Relaxed surfaces of Zr3As (P42/n)

Miller indices refer to the conventional cell with roughly a = 11.0 Å, c = 5.5 Å. A slab's termination, or an adsorbate's site, needn't be the most stable one. Unless it was free, the lattice is the bulk crystal's, which may come from another functional.

A (101) slab (16 As and 48 Zr atoms), relaxed in RPBE:
64
Lattice="11.0987 0 0 0 12.3918 0 0 0 24.814" pbc="T T F"
As 7.838 8.076 7.605
Zr 9.143 10.464 8.146
As 4.949 0.184 8.256
Zr 2.536 1.56 8.306
Zr 3.507 4.697 8.39
Zr 5.821 9.809 8.375
Zr 0.481 3.819 8.552
As 0.545 11.865 8.589
Zr 6.12 2.667 8.721
Zr 9.853 6.603 8.832
Zr 0.907 8.868 8.945
Zr 6.602 6.047 9.024
As 8.681 4.067 9.216
Zr 9.586 1.29 9.484
Zr 2.998 10.996 9.638
Zr 3.869 7.762 9.88
Zr 7.149 11.998 10.066
Zr 7.984 8.68 10.393
As 2.316 3.326 10.484
Zr 1.574 5.997 10.64
Zr 4.314 1.345 10.857
Zr 10.365 10.765 10.868
Zr 1.21 0.837 11.114
Zr 4.756 4.663 11.067
As 10.625 7.88 11.193
Zr 10.633 3.54 11.359
Zr 7.367 2.734 11.49
Zr 8.595 5.885 11.58
As 5.998 7.068 11.618
Zr 5.168 9.825 11.582
Zr 1.84 9.122 12.107
As 7.893 10.588 12.419
As 3.206 11.608 12.395
Zr 9.259 0.682 12.707
As 5.101 2.736 13.196
Zr 2.504 3.92 13.234
Zr 5.93 12.371 13.232
Zr 3.732 7.071 13.324
Zr 0.465 6.265 13.455
As 0.474 1.924 13.621
Zr 6.343 5.142 13.747
Zr 9.889 8.968 13.7
Zr 0.734 11.432 13.946
Zr 6.784 8.459 13.957
Zr 9.525 3.807 14.174
As 8.783 6.479 14.331
Zr 3.115 1.125 14.421
Zr 3.95 10.199 14.748
Zr 7.23 2.042 14.935
Zr 8.101 11.201 15.176
Zr 1.513 8.515 15.33
As 2.418 5.738 15.598
Zr 4.497 3.757 15.79
Zr 10.192 0.936 15.869
Zr 1.246 3.202 15.982
Zr 4.979 7.138 16.093
As 10.554 10.331 16.225
Zr 10.618 5.985 16.262
Zr 7.592 5.107 16.424
Zr 5.278 12.388 16.439
Zr 8.563 8.244 16.508
As 6.149 9.62 16.558
Zr 1.956 11.733 16.668
As 3.261 1.729 17.209

A (101) slab with H added as an adsorbate (16 As, 1 H and 48 Zr atoms), relaxed in RPBE with the first 33 atoms held:
65
Lattice="11.0987 0 0 0 12.3918 0 0 0 24.814" pbc="T T F"
As 7.838 8.076 6.355
Zr 9.143 10.464 6.896
As 4.949 0.184 7.006
Zr 2.536 1.56 7.056
Zr 3.507 4.697 7.14
Zr 5.821 9.809 7.125
Zr 0.481 3.819 7.302
As 0.545 11.865 7.339
Zr 6.12 2.667 7.471
Zr 9.853 6.603 7.582
Zr 0.907 8.868 7.695
Zr 6.602 6.047 7.774
As 8.681 4.067 7.966
Zr 9.586 1.29 8.234
Zr 2.998 10.996 8.388
Zr 3.869 7.762 8.63
Zr 7.149 11.998 8.816
Zr 7.984 8.68 9.143
As 2.316 3.326 9.234
Zr 1.574 5.997 9.39
Zr 4.314 1.345 9.607
Zr 10.365 10.765 9.618
Zr 4.756 4.663 9.817
Zr 1.21 0.837 9.864
As 10.625 7.88 9.943
Zr 10.633 3.54 10.109
Zr 7.367 2.734 10.24
Zr 8.595 5.885 10.33
Zr 5.168 9.825 10.332
As 5.998 7.068 10.368
Zr 1.84 9.122 10.857
As 3.206 11.608 11.145
As 7.893 10.588 11.169
Zr 9.259 0.685 11.447
As 5.095 2.738 11.944
Zr 2.497 3.923 11.982
Zr 5.928 12.372 11.973
Zr 3.734 7.076 12.078
Zr 0.461 6.273 12.197
As 0.473 1.922 12.37
Zr 6.346 5.137 12.499
Zr 9.886 8.969 12.458
Zr 6.793 8.451 12.71
Zr 0.729 11.434 12.699
Zr 9.524 3.803 12.926
As 8.796 6.47 13.088
Zr 3.115 1.124 13.173
Zr 3.959 10.198 13.498
Zr 7.221 2.042 13.683
Zr 8.098 11.232 13.915
Zr 1.512 8.524 14.081
As 2.399 5.742 14.337
Zr 4.488 3.756 14.543
Zr 10.18 0.955 14.621
Zr 1.244 3.201 14.732
Zr 4.988 7.147 14.849
Zr 10.659 5.978 15.046
As 10.536 10.338 14.973
Zr 5.274 0.007 15.191
Zr 7.586 5.091 15.169
Zr 8.56 8.234 15.273
As 6.177 9.631 15.292
Zr 1.955 11.733 15.418
As 3.25 1.729 15.965
H 8.967 6.411 16.245

A (101) slab with H added as an adsorbate (16 As, 1 H and 48 Zr atoms), relaxed in RPBE with the first 33 atoms held:
65
Lattice="11.0987 0 0 0 12.3918 0 0 0 24.814" pbc="T T F"
As 7.838 8.076 6.355
Zr 9.143 10.464 6.896
As 4.949 0.184 7.006
Zr 2.536 1.56 7.056
Zr 3.507 4.697 7.14
Zr 5.821 9.809 7.125
Zr 0.481 3.819 7.302
As 0.545 11.865 7.339
Zr 6.12 2.667 7.471
Zr 9.853 6.603 7.582
Zr 0.907 8.868 7.695
Zr 6.602 6.047 7.774
As 8.681 4.067 7.966
Zr 9.586 1.29 8.234
Zr 2.998 10.996 8.388
Zr 3.869 7.762 8.63
Zr 7.149 11.998 8.816
Zr 7.984 8.68 9.143
As 2.316 3.326 9.234
Zr 1.574 5.997 9.39
Zr 4.314 1.345 9.607
Zr 10.365 10.765 9.618
Zr 4.756 4.663 9.817
Zr 1.21 0.837 9.864
As 10.625 7.88 9.943
Zr 10.633 3.54 10.109
Zr 7.367 2.734 10.24
Zr 8.595 5.885 10.33
Zr 5.168 9.825 10.332
As 5.998 7.068 10.368
Zr 1.84 9.122 10.857
As 3.206 11.608 11.145
As 7.893 10.588 11.169
Zr 9.259 0.683 11.459
As 5.092 2.735 11.958
Zr 2.506 3.922 11.982
Zr 5.931 12.373 11.985
Zr 3.741 7.064 12.084
Zr 0.466 6.266 12.208
As 0.478 1.923 12.368
Zr 6.351 5.131 12.449
Zr 9.888 8.96 12.452
Zr 6.787 8.448 12.706
Zr 0.735 11.427 12.693
Zr 9.535 3.806 12.92
As 8.782 6.466 13.097
Zr 3.103 1.122 13.164
Zr 3.949 10.204 13.493
Zr 7.238 2.05 13.678
Zr 8.108 11.193 13.927
Zr 1.515 8.516 14.089
As 2.413 5.746 14.326
Zr 10.207 0.933 14.615
Zr 4.526 3.833 14.562
Zr 1.266 3.203 14.727
Zr 5.022 7.1 14.904
Zr 10.622 5.988 15.028
As 10.561 10.336 14.979
Zr 7.486 5.139 15.167
Zr 5.284 12.385 15.181
Zr 8.557 8.244 15.264
As 6.137 9.615 15.299
Zr 1.969 11.753 15.418
As 3.299 1.749 15.944
H 5.432 5.274 15.912
